Relaxed point defects in B3AsP2 (P3m1)

Each is one defect in a periodic cell, named by the atoms that it adds and removes. Nearby atoms may have rearranged, and its site needn't be the most stable one. Unless it was free, the lattice is the bulk crystal's, which may come from another functional.

One interstitial P atom (As18B54P37, charge +3), loosely relaxed in r2SCAN+rVV10:
109
Lattice="9.7367 0 0 4.8683 8.4322 0 0 0 16.1515" pbc="T T T"
B 3.244 1.873 -0.001
B 6.487 1.873 -0.001
B 4.867 4.681 -0.001
B 8.111 4.683 0.007
B 11.36 4.682 0.007
B 9.735 7.497 0.007
B 12.98 7.493 -0.002
As 3.253 1.878 2.087
As 6.477 1.88 2.086
As 9.734 1.886 2.083
As 4.867 4.668 2.086
As 8.109 4.682 2.095
As 11.364 4.681 2.096
As 6.501 7.487 2.084
As 9.736 7.501 2.096
As 12.971 7.489 2.085
B 1.62 0.936 2.768
B 4.868 0.939 2.833
B 8.112 0.939 2.771
B 3.247 3.746 2.832
B 6.492 3.748 2.828
B 9.737 3.756 2.822
B 4.869 6.555 2.772
B 8.121 6.555 2.822
B 11.354 6.556 2.821
As 1.724 0.999 4.815
As 8.003 1.003 4.815
As 4.869 6.425 4.815
As 4.867 0.941 4.901
As 3.246 3.745 4.899
As 6.5 3.751 4.895
As 9.744 3.792 4.88
As 8.156 6.543 4.88
As 11.32 6.538 4.877
B 3.281 1.893 5.688
B 6.449 1.896 5.69
B 9.739 1.891 5.663
B 4.868 4.634 5.691
B 8.109 4.681 5.674
B 11.373 4.681 5.675
B 6.507 7.491 5.665
B 9.738 7.51 5.675
B 12.974 7.492 5.672
P 4.871 8.429 6.258
P 3.257 1.879 7.638
P 6.474 1.88 7.64
P 4.866 4.665 7.64
P 8.111 4.683 7.633
P 11.36 4.685 7.635
P 9.737 7.495 7.635
P 9.734 1.938 7.692
P 6.547 7.46 7.693
P 12.922 7.46 7.693
B 4.869 0.935 8.293
B 1.648 0.951 8.295
B 8.09 0.952 8.296
B 3.243 3.749 8.293
B 6.497 3.751 8.293
B 9.743 3.801 8.309
B 4.869 6.53 8.296
B 8.164 6.538 8.309
B 11.315 6.535 8.311
P 1.625 0.938 10.281
P 4.869 0.938 10.271
P 8.112 0.939 10.281
P 3.246 3.748 10.271
P 6.494 3.749 10.271
P 9.738 3.758 10.283
P 4.869 6.555 10.281
P 8.124 6.556 10.283
P 11.351 6.554 10.283
B 3.246 1.874 10.917
B 6.485 1.874 10.917
B 9.734 1.874 10.917
B 4.867 4.677 10.917
B 8.11 4.682 10.924
B 11.361 4.681 10.926
B 6.49 7.491 10.917
B 9.735 7.498 10.927
B 12.977 7.492 10.916
P 3.244 1.873 12.897
P 6.489 1.873 12.896
P 9.735 1.873 12.898
P 4.867 4.682 12.896
P 8.112 4.683 12.9
P 11.36 4.683 12.901
P 6.49 7.493 12.898
P 9.736 7.496 12.901
P 12.979 7.494 12.898
B 1.624 0.938 13.541
B 4.869 0.94 13.542
B 8.115 0.939 13.541
B 3.248 3.748 13.542
B 6.492 3.749 13.542
B 9.738 3.75 13.545
B 4.87 6.559 13.541
B 8.116 6.56 13.545
B 11.361 6.56 13.546
P 1.624 0.938 15.522
P 4.869 0.939 15.523
P 8.114 0.939 15.522
P 3.247 3.748 15.523
P 6.493 3.749 15.522
P 9.738 3.751 15.524
P 4.87 6.558 15.522
P 8.117 6.559 15.524
P 11.359 6.559 15.526
B 9.734 1.874 16.149
B 6.49 7.493 16.149

One interstitial P atom (As18B54P37, charge -1), loosely relaxed in r2SCAN+rVV10:
109
Lattice="9.7367 0 0 4.8683 8.4322 0 0 0 16.1515" pbc="T T T"
B 6.493 1.883 0.032
B 3.402 1.983 0.003
B 4.815 4.621 0.02
B 8.103 4.7 0.018
B 11.338 4.652 0.02
B 9.695 7.523 0.026
B 12.914 7.454 0.042
B 9.544 1.903 0.165
B 6.322 7.224 0.221
As 3.205 1.845 2.071
As 6.463 1.866 2.117
As 4.829 4.653 2.115
As 8.092 4.675 2.117
As 11.335 4.669 2.118
As 9.707 7.492 2.12
As 12.953 7.482 2.132
As 9.678 1.882 2.185
As 6.448 7.421 2.21
B 1.585 0.91 2.82
B 4.834 0.938 2.837
B 3.216 3.714 2.838
B 6.468 3.741 2.843
B 11.332 6.55 2.846
B 8.071 0.924 2.877
B 9.712 3.755 2.875
B 4.815 6.518 2.89
B 8.106 6.537 2.879
As 1.615 0.935 4.902
As 4.858 0.942 4.907
As 8.099 0.933 4.931
As 3.232 3.743 4.908
As 6.485 3.752 4.911
As 9.727 3.756 4.929
As 4.842 6.548 4.938
As 8.111 6.555 4.932
As 11.35 6.56 4.913
B 3.235 1.872 5.649
B 6.481 1.88 5.655
B 9.729 1.874 5.654
B 4.858 4.674 5.657
B 8.104 4.685 5.669
B 11.35 4.689 5.657
B 6.477 7.492 5.652
B 9.731 7.499 5.655
B 12.965 7.494 5.672
P 3.254 1.887 7.605
P 6.502 1.886 7.61
P 9.745 1.885 7.614
P 4.875 4.696 7.609
P 8.118 4.695 7.622
P 11.363 4.702 7.612
P 6.496 7.508 7.612
P 9.745 7.505 7.61
P 12.981 7.505 7.624
B 3.255 3.778 8.249
B 4.892 0.946 8.252
B 1.636 0.954 8.261
B 8.128 0.951 8.274
B 6.5 3.763 8.275
B 9.748 3.764 8.274
B 4.874 6.575 8.267
B 8.127 6.574 8.271
B 11.367 6.576 8.281
P 1.666 0.971 10.234
P 4.921 0.961 10.218
P 3.28 3.799 10.213
P 4.89 6.587 10.245
P 8.149 0.961 10.257
P 6.517 3.773 10.254
P 9.758 3.772 10.256
P 8.136 6.58 10.25
P 11.378 6.584 10.266
B 3.33 1.937 10.802
B 6.529 1.898 10.903
B 9.765 1.901 10.908
B 4.895 4.716 10.9
B 8.135 4.707 10.918
B 11.379 4.705 10.91
B 6.512 7.51 10.881
B 9.75 7.524 10.917
B 13.003 7.518 10.929
P 3.368 1.971 12.729
P 6.55 1.9 12.886
P 9.794 1.908 12.895
P 4.899 4.729 12.884
P 8.13 4.714 12.907
P 11.378 4.712 12.896
P 6.516 7.54 12.851
P 9.747 7.53 12.909
P 13.004 7.522 12.928
B 1.793 1.056 13.291
B 4.923 0.983 13.531
B 3.285 3.794 13.518
B 8.169 0.968 13.583
B 6.513 3.772 13.551
B 9.759 3.77 13.561
B 4.898 6.596 13.579
B 8.11 6.602 13.563
B 11.368 6.585 13.56
P 2.538 0.812 15.005
P 4.949 0.986 15.534
P 3.25 3.757 15.508
P 6.488 3.751 15.542
P 11.302 6.544 15.548
P 0.699 0.403 15.632
P 8.035 0.939 15.563
P 9.721 3.718 15.55
P 4.786 6.43 15.57
P 8.039 6.617 15.553

One interstitial P atom (As18B54P37, charge -3), loosely relaxed in r2SCAN+rVV10:
109
Lattice="9.7367 0 0 4.8683 8.4322 0 0 0 16.1515" pbc="T T T"
B 4.841 4.622 0.014
B 11.379 4.628 0.004
B 8.11 4.689 0.018
B 12.982 7.461 0.017
B 6.524 1.843 0.065
B 9.675 1.847 0.085
B 6.455 7.432 0.077
B 9.761 7.462 0.059
As 3.243 1.867 2.098
As 6.491 1.857 2.148
As 4.854 4.651 2.123
As 8.116 4.676 2.121
As 11.379 4.655 2.119
As 9.74 7.487 2.145
As 12.986 7.481 2.122
As 9.729 1.86 2.157
As 6.491 7.476 2.153
B 1.636 0.934 2.874
B 4.855 0.939 2.878
B 8.113 0.924 2.877
B 3.25 3.715 2.89
B 6.497 3.739 2.855
B 9.741 3.743 2.855
B 4.87 6.534 2.856
B 8.121 6.544 2.869
B 11.365 6.54 2.852
As 1.626 0.935 4.935
As 4.878 0.936 4.936
As 8.118 0.936 4.938
As 6.504 3.75 4.927
As 3.252 3.755 4.939
As 9.743 3.75 4.924
As 4.873 6.556 4.922
As 8.123 6.558 4.935
As 11.366 6.561 4.923
B 3.251 1.874 5.675
B 6.496 1.876 5.682
B 9.74 1.876 5.676
B 4.882 4.688 5.667
B 8.124 4.686 5.679
B 11.358 4.692 5.669
B 6.495 7.49 5.672
B 9.743 7.496 5.682
B 12.988 7.493 5.674
P 3.255 1.891 7.629
P 6.502 1.881 7.638
P 9.741 1.881 7.632
P 4.888 4.709 7.616
P 8.126 4.693 7.642
P 11.359 4.71 7.618
P 6.5 7.5 7.628
P 9.746 7.508 7.641
P 12.991 7.506 7.632
B 3.256 3.808 8.227
B 1.624 0.939 8.267
B 8.127 0.949 8.296
B 4.886 0.952 8.297
B 6.506 3.761 8.292
B 9.753 3.759 8.3
B 4.884 6.582 8.286
B 8.125 6.574 8.304
B 11.369 6.583 8.287
P 1.641 0.951 10.234
P 3.273 3.829 10.17
P 8.136 0.949 10.278
P 4.891 0.971 10.283
P 6.517 3.763 10.271
P 9.758 3.759 10.287
P 4.893 6.593 10.263
P 8.128 6.577 10.293
P 11.367 6.597 10.264
B 3.268 1.968 10.73
B 6.512 1.884 10.932
B 9.764 1.871 10.935
B 4.897 4.713 10.891
B 8.132 4.689 10.936
B 11.369 4.721 10.908
B 6.497 7.505 10.933
B 9.752 7.511 10.931
B 12.994 7.504 10.927
P 2.702 2.48 12.438
P 9.749 1.847 12.912
P 6.502 1.855 12.908
P 4.883 4.699 12.864
P 8.123 4.67 12.926
P 11.36 4.778 12.892
P 6.409 7.388 12.918
P 9.809 7.449 12.907
P 12.985 7.494 12.917
B 3.263 3.974 13.468
B 4.846 6.495 13.539
B 11.375 6.571 13.547
B 5.109 0.772 13.621
B 8.119 0.958 13.552
B 6.486 3.733 13.552
B 9.77 3.742 13.56
B 8.12 6.58 13.557
B 1.233 0.624 13.721
P 3.204 1.054 13.734
P 3.246 3.695 15.418
P 8.113 0.921 15.545
B 3.201 1.718 15.521
P 6.491 3.724 15.544
P 9.736 3.724 15.549
P 4.86 6.499 15.532
P 11.364 6.527 15.53
P 8.114 6.587 15.538
P 1.443 0.832 15.593
P 4.993 0.866 15.558

One interstitial P atom (As18B54P37, charge +2, atomic moments summing to 0.6 μB), relaxed in r2SCAN+rVV10:
109
Lattice="9.7367 0 0 4.8683 8.4322 0 0 0 16.1515" pbc="T T T"
B 3.243 1.872 0.003
B 6.483 1.874 -0.001
B 9.733 1.874 0.002
B 4.865 4.677 0
B 8.109 4.682 0.009
B 11.359 4.682 0.012
B 6.49 7.492 0.002
B 9.734 7.496 0.012
B 12.978 7.493 0.003
As 3.246 1.875 2.089
As 6.471 1.88 2.082
As 9.729 1.884 2.087
As 4.863 4.663 2.082
As 8.106 4.68 2.098
As 11.361 4.681 2.101
As 6.496 7.484 2.087
As 9.734 7.499 2.101
As 12.971 7.49 2.089
B 1.617 0.934 2.776
B 4.862 0.94 2.832
B 8.1 0.945 2.77
B 3.244 3.742 2.832
B 6.488 3.746 2.828
B 9.734 3.756 2.827
B 4.867 6.543 2.77
B 8.119 6.554 2.826
B 11.354 6.556 2.828
As 1.705 0.987 4.823
As 8.003 1.006 4.81
As 4.869 6.426 4.811
As 4.858 0.94 4.9
As 3.242 3.738 4.9
As 6.494 3.749 4.897
As 9.745 3.795 4.887
As 8.158 6.543 4.887
As 11.325 6.541 4.887
B 12.999 7.507 5.643
B 3.269 1.886 5.675
B 6.445 1.892 5.673
B 9.721 1.866 5.661
B 4.862 4.634 5.676
B 8.109 4.683 5.668
B 11.371 4.683 5.672
B 6.482 7.484 5.663
B 9.74 7.508 5.673
P 4.868 8.424 6.316
P 3.255 1.878 7.632
P 6.479 1.88 7.63
P 4.868 4.669 7.632
P 8.116 4.685 7.63
P 11.362 4.688 7.634
P 9.741 7.495 7.635
P 9.736 1.944 7.684
P 6.555 7.458 7.687
P 12.935 7.467 7.688
B 4.872 0.938 8.288
B 1.652 0.953 8.299
B 8.093 0.959 8.301
B 3.247 3.75 8.288
B 6.499 3.752 8.287
B 9.748 3.796 8.308
B 4.878 6.529 8.302
B 8.167 6.545 8.309
B 11.323 6.541 8.303
P 1.631 0.941 10.278
P 4.871 0.94 10.268
P 8.112 0.943 10.279
P 3.249 3.749 10.268
P 6.496 3.75 10.268
P 9.742 3.761 10.278
P 4.873 6.553 10.28
P 8.129 6.557 10.278
P 11.355 6.557 10.276
B 3.249 1.875 10.92
B 6.487 1.876 10.92
B 9.737 1.877 10.916
B 4.869 4.678 10.92
B 8.115 4.684 10.924
B 11.363 4.684 10.925
B 6.495 7.493 10.916
B 9.738 7.498 10.926
B 12.981 7.493 10.915
P 3.247 1.875 12.898
P 6.49 1.875 12.897
P 9.736 1.874 12.896
P 4.868 4.682 12.898
P 8.113 4.684 12.898
P 11.361 4.684 12.9
P 6.491 7.494 12.897
P 9.737 7.497 12.9
P 12.981 7.494 12.897
B 1.625 0.939 13.543
B 4.871 0.94 13.546
B 8.116 0.939 13.544
B 3.248 3.75 13.546
B 6.494 3.75 13.545
B 9.739 3.751 13.546
B 4.871 6.56 13.544
B 8.118 6.56 13.546
B 11.362 6.561 13.548
P 1.623 0.938 15.523
P 4.867 0.938 15.523
P 8.113 0.938 15.524
P 3.246 3.747 15.523
P 6.491 3.748 15.522
P 9.738 3.751 15.525
P 4.868 6.558 15.525
P 8.117 6.559 15.526
P 11.358 6.558 15.527

One interstitial P atom (As18B54P37, charge -2, atomic moments summing to 0.4 μB), loosely relaxed in r2SCAN+rVV10:
109
Lattice="9.7367 0 0 4.8683 8.4322 0 0 0 16.1515" pbc="T T T"
B 4.848 4.632 0.021
B 11.378 4.633 0.013
B 8.114 4.681 0.027
B 12.982 7.463 0.024
B 6.532 1.846 0.075
B 9.679 1.846 0.084
B 6.462 7.437 0.073
B 9.762 7.457 0.068
As 3.243 1.866 2.095
As 4.856 4.655 2.126
As 8.116 4.674 2.125
As 11.377 4.655 2.122
As 9.741 7.485 2.149
As 12.985 7.482 2.126
As 6.495 1.859 2.154
As 9.731 1.858 2.157
As 6.492 7.477 2.151
B 1.637 0.933 2.871
B 4.857 0.939 2.872
B 8.115 0.923 2.877
B 3.25 3.716 2.882
B 6.497 3.74 2.857
B 9.741 3.74 2.854
B 4.87 6.536 2.855
B 8.121 6.544 2.866
B 11.365 6.538 2.852
As 1.625 0.934 4.931
As 4.876 0.937 4.932
As 8.117 0.934 4.937
As 6.501 3.749 4.926
As 9.742 3.748 4.922
As 3.251 3.754 4.934
As 4.872 6.556 4.92
As 8.121 6.557 4.931
As 11.365 6.558 4.92
B 3.249 1.874 5.669
B 6.495 1.875 5.677
B 9.739 1.874 5.672
B 4.879 4.687 5.662
B 8.122 4.684 5.673
B 11.357 4.689 5.664
B 6.494 7.49 5.667
B 9.741 7.495 5.674
B 12.986 7.491 5.668
P 3.249 1.889 7.623
P 6.496 1.88 7.634
P 9.737 1.878 7.627
P 4.884 4.704 7.61
P 8.123 4.688 7.635
P 11.354 4.705 7.613
P 6.497 7.498 7.621
P 9.739 7.507 7.633
P 12.987 7.504 7.624
B 3.252 3.8 8.225
B 1.622 0.936 8.266
B 4.878 0.95 8.294
B 8.121 0.945 8.291
B 6.502 3.757 8.288
B 9.749 3.754 8.294
B 4.878 6.576 8.278
B 8.122 6.567 8.295
B 11.365 6.579 8.279
P 1.636 0.944 10.234
P 3.269 3.824 10.171
P 8.129 0.947 10.273
P 4.886 0.966 10.282
P 6.512 3.758 10.267
P 9.754 3.753 10.281
P 4.886 6.583 10.255
P 8.125 6.566 10.281
P 11.366 6.59 10.255
B 3.254 1.959 10.747
B 6.507 1.882 10.932
B 9.758 1.87 10.932
B 4.894 4.71 10.892
B 8.129 4.682 10.934
B 11.363 4.72 10.908
B 6.497 7.497 10.925
B 9.745 7.508 10.928
B 12.99 7.503 10.925
P 2.685 2.518 12.446
P 9.751 1.842 12.91
P 6.503 1.856 12.908
P 4.889 4.709 12.866
P 8.123 4.654 12.923
P 11.351 4.788 12.894
P 6.427 7.381 12.908
P 9.788 7.443 12.903
P 12.982 7.497 12.914
B 3.263 4.005 13.479
B 4.854 6.505 13.546
B 5.098 0.766 13.626
B 8.116 0.954 13.557
B 6.483 3.73 13.56
B 9.769 3.736 13.566
B 8.12 6.546 13.56
B 11.363 6.575 13.553
B 1.326 0.642 13.692
P 3.244 1.131 13.767
P 3.252 3.724 15.431
P 4.865 6.505 15.54
P 11.363 6.525 15.538
P 8.117 6.571 15.547
P 1.463 0.845 15.598
P 5.006 0.861 15.576
P 8.112 0.921 15.552
B 3.221 1.752 15.575
P 6.494 3.724 15.55
P 9.739 3.721 15.553

One interstitial As atom (As19B54P36, charge +1), loosely relaxed in r2SCAN+rVV10:
109
Lattice="9.7367 0 0 4.8683 8.4322 0 0 0 16.1515" pbc="T T T"
B 3.251 1.868 0.011
B 6.496 1.876 0.019
B 9.747 1.872 0.014
B 4.872 4.678 0.018
B 8.122 4.69 0.022
B 11.368 4.681 0.017
B 6.495 7.497 0.014
B 9.743 7.497 0.017
B 12.984 7.491 0.022
As 3.25 1.87 2.109
As 6.498 1.879 2.106
As 9.751 1.873 2.11
As 4.873 4.681 2.107
As 8.123 4.69 2.11
As 11.37 4.683 2.109
As 6.497 7.499 2.112
As 9.745 7.499 2.11
As 12.985 7.493 2.104
B 4.878 0.943 2.834
B 8.124 0.938 2.818
B 3.255 3.742 2.836
B 6.503 3.754 2.828
B 9.748 3.751 2.828
B 4.871 6.558 2.82
B 8.124 6.565 2.833
B 11.368 6.559 2.833
B 1.636 0.938 2.852
As 1.626 0.932 4.936
As 4.885 0.942 4.905
As 8.119 0.935 4.879
As 3.255 3.745 4.909
As 6.509 3.76 4.892
As 9.748 3.756 4.892
As 4.86 6.552 4.88
As 8.124 6.565 4.901
As 11.366 6.561 4.901
B 6.512 1.887 5.626
B 9.728 1.882 5.621
B 4.88 4.681 5.635
B 8.129 4.691 5.641
B 11.369 4.685 5.645
B 6.477 7.473 5.624
B 9.746 7.502 5.645
B 12.985 7.497 5.64
B 3.255 1.862 5.669
P 6.579 1.912 7.578
P 9.664 1.915 7.561
P 3.495 2.045 7.599
P 4.893 4.689 7.591
P 8.141 4.703 7.602
P 11.38 4.694 7.603
P 6.419 7.371 7.561
P 9.76 7.524 7.602
P 12.979 7.494 7.604
B 5.059 0.982 8.262
B 8.109 0.959 8.259
B 3.302 3.837 8.275
B 6.531 3.773 8.266
B 9.765 3.763 8.273
B 4.838 6.494 8.264
B 8.12 6.586 8.266
B 11.365 6.566 8.267
B 1.014 0.6 8.356
As 2.885 0.8 9.366
P 0.875 0.614 10.196
P 3.31 3.796 10.243
P 9.752 3.777 10.248
P 8.125 6.611 10.243
P 5.119 0.994 10.291
P 8.085 0.958 10.252
P 6.54 3.784 10.253
P 4.841 6.47 10.253
P 11.37 6.552 10.251
B 3.521 1.99 10.881
B 4.889 4.668 10.927
B 8.139 4.731 10.912
B 11.386 4.672 10.912
B 9.783 7.524 10.919
B 12.98 7.483 10.911
B 6.606 1.939 10.955
B 9.61 1.962 10.981
B 6.415 7.375 10.956
P 3.259 1.858 12.839
P 6.515 1.888 12.917
P 9.718 1.887 12.923
P 4.876 4.676 12.901
P 8.125 4.696 12.895
P 11.372 4.679 12.892
P 6.477 7.474 12.909
P 9.752 7.497 12.896
P 12.986 7.492 12.899
B 1.625 0.936 13.505
B 4.881 0.942 13.538
B 3.257 3.734 13.534
B 8.124 6.566 13.548
B 8.119 0.935 13.571
B 6.508 3.76 13.56
B 9.745 3.76 13.558
B 4.865 6.55 13.564
B 11.371 6.556 13.55
P 1.635 0.939 15.512
P 4.878 0.94 15.526
P 8.122 0.935 15.544
P 3.255 3.74 15.524
P 6.504 3.755 15.539
P 9.745 3.754 15.538
P 4.871 6.556 15.541
P 8.123 6.564 15.533
P 11.368 6.558 15.533

One interstitial As atom (As19B54P36, charge +3), loosely relaxed in r2SCAN+rVV10:
109
Lattice="9.7367 0 0 4.8683 8.4322 0 0 0 16.1515" pbc="T T T"
B 8.111 4.683 0.005
B 11.36 4.682 0.005
B 9.735 7.496 0.005
As 3.256 1.879 2.083
As 6.476 1.88 2.082
As 9.735 1.887 2.081
As 4.867 4.667 2.082
As 8.109 4.682 2.091
As 11.365 4.681 2.09
As 6.5 7.487 2.081
As 9.737 7.502 2.091
As 12.972 7.489 2.082
B 1.623 0.938 2.762
B 4.868 0.939 2.83
B 8.111 0.941 2.765
B 3.246 3.747 2.829
B 6.492 3.748 2.825
B 9.738 3.758 2.813
B 4.87 6.553 2.766
B 8.123 6.555 2.813
B 11.354 6.556 2.812
As 1.718 0.994 4.806
As 8.009 1.003 4.808
As 4.872 6.431 4.808
As 4.866 0.938 4.899
As 3.245 3.745 4.897
As 6.499 3.75 4.893
As 9.745 3.806 4.871
As 8.169 6.538 4.871
As 11.315 6.534 4.869
B 9.733 1.943 5.631
B 6.548 7.459 5.633
B 12.934 7.467 5.638
B 3.275 1.89 5.676
B 6.451 1.893 5.678
B 4.867 4.637 5.678
B 8.11 4.683 5.667
B 11.37 4.684 5.668
B 9.741 7.504 5.669
As 0.004 0.002 6.407
P 3.258 1.88 7.629
P 6.47 1.881 7.63
P 4.865 4.66 7.631
P 8.11 4.683 7.628
P 11.361 4.686 7.63
P 9.739 7.494 7.631
P 9.731 1.994 7.707
P 6.593 7.429 7.707
P 12.882 7.436 7.706
B 4.867 0.934 8.291
B 1.657 0.957 8.304
B 8.077 0.961 8.307
B 3.242 3.748 8.291
B 6.496 3.75 8.292
B 9.744 3.829 8.324
B 4.871 6.514 8.307
B 8.187 6.526 8.324
B 11.295 6.523 8.325
P 1.625 0.939 10.286
P 4.868 0.937 10.271
P 8.109 0.941 10.287
P 3.245 3.748 10.271
P 6.494 3.749 10.271
P 9.738 3.763 10.293
P 4.869 6.552 10.287
P 8.128 6.553 10.293
P 11.348 6.552 10.293
B 3.247 1.874 10.917
B 6.483 1.875 10.919
B 9.733 1.875 10.918
B 4.866 4.675 10.918
B 8.109 4.681 10.932
B 11.362 4.68 10.933
B 6.491 7.491 10.918
B 9.735 7.499 10.934
B 12.977 7.491 10.917
P 3.244 1.872 12.897
P 6.488 1.873 12.898
P 9.735 1.873 12.899
P 4.867 4.681 12.897
P 8.111 4.683 12.905
P 11.36 4.682 12.905
P 6.49 7.493 12.899
P 9.735 7.497 12.906
P 12.98 7.494 12.899
B 1.624 0.938 13.542
B 4.869 0.941 13.544
B 8.114 0.939 13.541
B 3.249 3.747 13.543
B 6.491 3.748 13.543
B 9.738 3.749 13.546
B 4.869 6.558 13.541
B 8.115 6.56 13.546
B 11.361 6.56 13.547
P 1.624 0.938 15.522
P 4.869 0.939 15.523
P 8.114 0.939 15.522
P 3.247 3.748 15.522
P 6.492 3.749 15.521
P 9.738 3.751 15.524
P 4.869 6.558 15.522
P 8.117 6.559 15.524
P 11.36 6.559 15.524
B 3.244 1.873 16.149
B 6.487 1.874 16.149
B 9.734 1.874 16.148
B 4.866 4.68 16.149
B 6.49 7.492 16.148
B 12.98 7.493 16.149

One interstitial As atom (As19B54P36, charge -1), loosely relaxed in r2SCAN+rVV10:
109
Lattice="9.7367 0 0 4.8683 8.4322 0 0 0 16.1515" pbc="T T T"
B 3.285 1.897 0.031
B 8.15 4.71 0.028
B 11.395 4.719 0.023
B 9.795 7.511 0.023
B 6.517 1.908 0.059
B 9.783 1.909 0.058
B 4.909 4.693 0.064
B 6.56 7.527 0.065
As 3.269 1.892 2.119
As 6.505 1.898 2.134
As 9.766 1.895 2.134
As 4.891 4.691 2.138
As 8.129 4.702 2.117
As 11.382 4.703 2.115
As 6.529 7.521 2.138
As 9.767 7.514 2.115
As 13.006 7.51 2.102
B 4.888 0.957 2.849
B 8.134 0.954 2.839
B 3.266 3.762 2.849
B 9.755 3.771 2.844
B 4.895 6.577 2.839
B 8.145 6.574 2.846
B 11.387 6.576 2.839
B 1.651 0.961 2.86
B 6.513 3.766 2.863
As 8.115 0.942 4.906
As 1.627 0.951 4.919
As 4.865 0.951 4.911
As 3.249 3.751 4.91
As 6.497 3.759 4.923
As 9.734 3.75 4.907
As 4.871 6.57 4.907
As 8.113 6.566 4.904
As 11.358 6.564 4.904
B 11.356 4.677 5.631
B 6.49 7.507 5.648
B 9.723 7.509 5.627
B 12.978 7.5 5.64
B 3.242 1.882 5.665
B 6.489 1.879 5.653
B 9.732 1.875 5.656
B 4.865 4.69 5.65
B 8.115 4.694 5.656
P 3.228 1.879 7.628
P 6.474 1.875 7.613
P 9.713 1.864 7.618
P 4.853 4.682 7.609
P 8.094 4.683 7.612
P 11.327 4.659 7.577
P 6.472 7.498 7.607
P 9.69 7.5 7.572
P 12.944 7.481 7.594
B 11.274 6.524 8.159
B 4.859 6.555 8.238
B 1.607 0.939 8.291
B 4.856 0.939 8.271
B 8.089 0.934 8.266
B 6.476 3.749 8.276
B 9.71 3.737 8.26
B 3.228 3.759 8.279
B 8.09 6.56 8.26
P 11.23 6.511 10.084
P 9.699 3.72 10.24
P 4.839 6.564 10.206
P 8.082 6.566 10.243
P 1.606 0.941 10.291
P 4.852 0.943 10.257
P 8.073 0.914 10.254
P 3.225 3.763 10.271
P 6.478 3.757 10.264
B 12.815 7.408 10.65
B 3.237 1.886 10.924
B 6.478 1.874 10.919
B 9.7 1.858 10.944
B 4.853 4.711 10.92
B 8.101 4.689 10.91
B 11.307 4.666 10.893
B 6.466 7.494 10.94
B 9.699 7.491 10.881
P 12.629 6.568 12.343
P 3.308 1.917 12.91
P 6.534 1.895 12.906
P 9.792 1.989 12.927
P 11.286 4.64 12.902
P 8.129 4.701 12.901
P 4.877 4.764 12.907
P 6.686 7.497 12.933
P 9.759 7.501 12.87
As 13.947 8.046 12.946
B 4.93 0.949 13.55
B 11.212 6.482 13.538
B 1.711 0.986 13.573
B 3.259 3.795 13.56
B 6.501 3.777 13.55
B 9.735 3.777 13.572
B 8.233 6.582 13.555
B 8.18 1.195 13.694
B 5.263 6.507 13.747
P 4.914 0.957 15.539
P 3.281 3.778 15.545
P 6.528 3.775 15.541
P 9.774 3.779 15.543
P 8.18 6.588 15.536
P 11.416 6.585 15.494
P 1.669 0.967 15.553
P 8.152 1.008 15.596
P 4.975 6.562 15.614
B 13.04 7.522 16.143

One interstitial As atom (As19B54P36, charge -3), loosely relaxed in r2SCAN+rVV10:
109
Lattice="9.7367 0 0 4.8683 8.4322 0 0 0 16.1515" pbc="T T T"
B 4.836 4.614 0.009
B 11.383 4.622 0.003
B 8.113 4.69 0.017
B 12.984 7.461 0.014
B 6.533 1.846 0.078
B 9.669 1.85 0.097
B 6.451 7.426 0.069
B 9.766 7.455 0.055
As 3.247 1.874 2.089
As 4.856 4.656 2.119
As 8.117 4.682 2.121
As 11.381 4.658 2.117
As 6.491 7.478 2.146
As 9.743 7.489 2.14
As 12.988 7.486 2.119
As 6.497 1.864 2.154
As 9.728 1.866 2.161
B 11.368 6.543 2.849
B 1.638 0.938 2.865
B 4.859 0.942 2.871
B 8.115 0.927 2.882
B 3.253 3.72 2.887
B 6.498 3.746 2.858
B 9.742 3.748 2.857
B 4.87 6.538 2.853
B 8.122 6.551 2.868
As 1.63 0.939 4.93
As 4.878 0.94 4.932
As 8.12 0.939 4.941
As 3.252 3.759 4.936
As 6.505 3.755 4.928
As 9.743 3.755 4.925
As 4.875 6.561 4.919
As 8.124 6.564 4.934
As 11.367 6.564 4.921
B 3.253 1.878 5.672
B 6.496 1.88 5.681
B 9.742 1.88 5.675
B 4.883 4.694 5.664
B 8.124 4.692 5.681
B 11.357 4.696 5.667
B 6.497 7.495 5.671
B 9.743 7.501 5.682
B 12.99 7.496 5.673
P 3.253 1.897 7.626
P 6.499 1.886 7.638
P 9.741 1.886 7.63
P 4.889 4.714 7.612
P 8.125 4.699 7.646
P 11.358 4.716 7.616
P 6.501 7.504 7.628
P 9.743 7.514 7.643
P 12.991 7.51 7.631
B 3.256 3.818 8.218
B 1.624 0.943 8.264
B 4.883 0.957 8.3
B 8.126 0.952 8.294
B 6.505 3.765 8.293
B 9.752 3.763 8.301
B 4.884 6.585 8.287
B 8.125 6.579 8.313
B 11.368 6.589 8.288
P 1.642 0.956 10.231
P 3.274 3.842 10.157
P 8.137 0.95 10.275
P 4.891 0.978 10.29
P 6.517 3.767 10.273
P 9.758 3.764 10.289
P 4.89 6.597 10.267
P 8.129 6.585 10.308
P 11.368 6.602 10.266
B 3.266 1.984 10.717
B 6.515 1.887 10.931
B 9.764 1.875 10.932
B 4.897 4.714 10.89
B 8.132 4.694 10.941
B 11.369 4.726 10.909
B 6.496 7.514 10.943
B 9.754 7.519 10.944
B 12.993 7.504 10.928
P 2.655 2.503 12.403
P 6.518 1.859 12.905
P 9.743 1.856 12.908
P 4.873 4.679 12.863
P 8.121 4.671 12.93
P 11.366 4.776 12.898
P 6.387 7.372 12.928
P 9.838 7.432 12.918
P 12.986 7.488 12.918
B 8.125 0.964 13.549
B 3.259 3.945 13.467
B 4.826 6.471 13.536
B 5.214 0.738 13.649
B 6.486 3.732 13.553
B 9.771 3.745 13.56
B 8.12 6.581 13.555
B 11.394 6.558 13.55
As 3.205 0.943 13.658
B 1.098 0.573 13.758
P 3.245 3.672 15.416
P 8.116 0.922 15.543
P 6.494 3.724 15.545
P 9.736 3.722 15.549
P 4.852 6.492 15.525
P 11.373 6.519 15.526
P 8.115 6.584 15.538
P 1.421 0.828 15.596
P 5.019 0.864 15.567
B 3.203 1.698 15.583
